Relaxed point defects in CaMoO4 (I41/a)

Each is one defect in a periodic cell, named by the atoms that it adds and removes. Nearby atoms may have rearranged, and its site needn't be the most stable one. Unless it was free, the lattice is the bulk crystal's, which may come from another functional.

One O vacancy (Ca10Mo10O39), relaxed in r2SCAN:
59
Lattice="7.8395 2.6132 -5.6914 -2.6132 7.8395 -5.6914 -2.6132 7.8395 5.6914" pbc="T T T"
O 4.535 10.448 -9.105
O 6.028 7.791 -8.986
O 3.394 7.814 -8.074
O 1.868 10.518 -8.099
O 3.372 13.075 -8.033
Ca 0.053 9.174 -7.158
Ca 5.234 9.17 -7.143
Mo 2.614 11.785 -7.094
O 1.31 7.322 -6.152
O 3.9 10.989 -6.161
O 3.843 5.762 -6.146
O 1.315 12.534 -6.134
O 6.509 4.766 -5.314
O 3.891 8.372 -5.236
O 1.355 9.917 -5.24
O 3.876 13.597 -5.245
O 1.365 15.183 -5.234
Mo 2.625 3.918 -4.271
Ca 5.232 6.535 -4.276
Mo 2.629 9.148 -4.264
Mo -2.661 9.199 -4.348
Ca -0.009 11.728 -4.268
Mo 2.617 14.376 -4.263
Ca 0.041 6.473 -4.217
O 3.404 5.194 -3.312
O 1.862 7.861 -3.306
O -1.777 10.375 -3.346
O 3.422 10.42 -3.307
O 1.817 13.111 -3.308
O 0.822 5.127 -2.354
O -0.734 7.848 -2.401
O 4.472 7.909 -2.358
O 0.813 10.395 -2.4
O -0.791 13.105 -2.393
Mo -0.008 3.886 -1.39
Ca 2.636 6.534 -1.41
Mo 0.018 9.134 -1.434
Mo 5.248 9.191 -1.403
Ca -2.598 11.746 -1.446
Ca 2.602 11.781 -1.436
Mo -0.023 14.386 -1.43
O -1.269 4.728 -0.465
O 1.287 8.358 -0.457
O -1.261 9.92 -0.484
O 1.22 3.009 -0.418
O 3.988 9.997 -0.444
O -3.924 13.672 -0.42
O 1.266 5.712 0.442
O 1.268 10.978 0.441
O -1.253 7.325 0.458
O -1.277 12.526 0.467
Mo 0.016 6.527 1.411
Ca -2.597 9.154 1.415
Ca 2.644 9.168 1.413
O -0.782 5.28 2.389
O 0.812 7.792 2.374
O -0.755 10.473 2.38
O -1.796 7.85 3.337
O -3.404 10.507 3.278
